Relaxed crystal structures

Ba3MgAu3 (C2/m), relaxed in r2SCAN:
{"group": "C2/m", "cell": {"a": 12.888, "b": 4.584, "c": 16.326, "beta": 110.98}, "sites": [["Ba", "4i", 0.0162, 0, 0.3818], ["Ba", "4i", 0.0968, 0, 0.9215], ["Ba", "4i", 0.2376, 0, 0.2311], ["Mg", "4i", 0.2594, 0, 0.5813], ["Au", "4i", 0.3665, 0, 0.4559], ["Au", "4i", 0.3875, 0, 0.9227], ["Au", "4i", 0.4511, 0, 0.7571]]}

YMgAu2 (Fm-3m), relaxed in r2SCAN:
{"group": "Fm-3m", "cell": {"a": 6.897}, "sites": [["Y", "4a", 0, 0, 0], ["Mg", "4b", 0.5, 0.5, 0.5], ["Au", "8c", 0.25, 0.25, 0.25]]}

YMgAu4 (F-43m), relaxed in r2SCAN:
{"group": "F-43m", "cell": {"a": 7.822}, "sites": [["Y", "4a", 0, 0, 0], ["Mg", "4c", 0.25, 0.25, 0.25], ["Au", "16e", 0.6245, 0.6245, 0.6245]]}

CaMgAu4 (F-43m), relaxed in r2SCAN:
{"group": "F-43m", "cell": {"a": 7.852}, "sites": [["Ca", "4a", 0, 0, 0], ["Mg", "4c", 0.25, 0.25, 0.25], ["Au", "16e", 0.6247, 0.6247, 0.6247]]}

MgAu2O4 (P21/c), relaxed in r2SCAN:
{"group": "P2_1/c", "cell": {"a": 3.35, "b": 10.198, "c": 5.945, "beta": 116.29}, "sites": [["Mg", "2a", 0, 0, 0], ["Au", "4e", 0.3785, 0.2607, 0.0801], ["O", "4e", 0.3934, 0.1155, 0.8549], ["O", "4e", 0.3642, 0.1194, 0.3069]]}

MgAu2O4 (I41/amd), relaxed in r2SCAN:
{"group": "I4_1/amd", "origin": 2, "cell": {"a": 5.861, "c": 11.79}, "sites": [["Mg", "4a", 0, 0.75, 0.125], ["Au", "8d", 0, 0, 0.5], ["O", "16h", 0, 0.4727, 0.2184]]}

MgAu2O4 (P21/c), relaxed in r2SCAN:
{"group": "P2_1/c", "cell": {"a": 3.301, "b": 9.613, "c": 5.4, "beta": 90.8}, "sites": [["Mg", "2a", 0, 0, 0], ["Au", "4e", 0.3174, 0.1396, 0.5526], ["O", "4e", 0.0786, 0.2013, 0.8685], ["O", "4e", 0.4987, 0.0299, 0.2496]]}

MgAu2O4 (I41), relaxed in r2SCAN:
{"group": "I4_1", "cell": {"a": 5.69, "c": 10.295}, "sites": [["Mg", "4a", 0, 0, 0], ["Au", "8b", 0.0002, 0.7506, 0.5859], ["O", "8b", 0.1858, 0.6872, 0.4222], ["O", "8b", 0.1887, 0.194, 0.7482]]}

MgAu2O3 (P6322), relaxed in r2SCAN:
{"group": "P6_322", "cell": {"a": 5.386, "c": 12.215}, "sites": [["Mg", "2b", 0, 0, 0.25], ["Mg", "2d", "1/3", "2/3", 0.75], ["Au", "2c", "1/3", "2/3", 0.25], ["Au", "6g", 0.3398, 0, 0], ["O", "12i", 0.3323, 0.9943, 0.1662]]}

MgAu2O4 (C2221), relaxed in r2SCAN:
{"group": "C222_1", "cell": {"a": 3.725, "b": 10.737, "c": 8.711}, "sites": [["Mg", "4b", 0, 0.0738, 0.25], ["Au", "8c", 0.1282, 0.3621, 0.4348], ["O", "4a", 0.0477, 0, 0], ["O", "4b", 0, 0.47, 0.25], ["O", "8c", 0.1986, 0.2217, 0.1234]]}
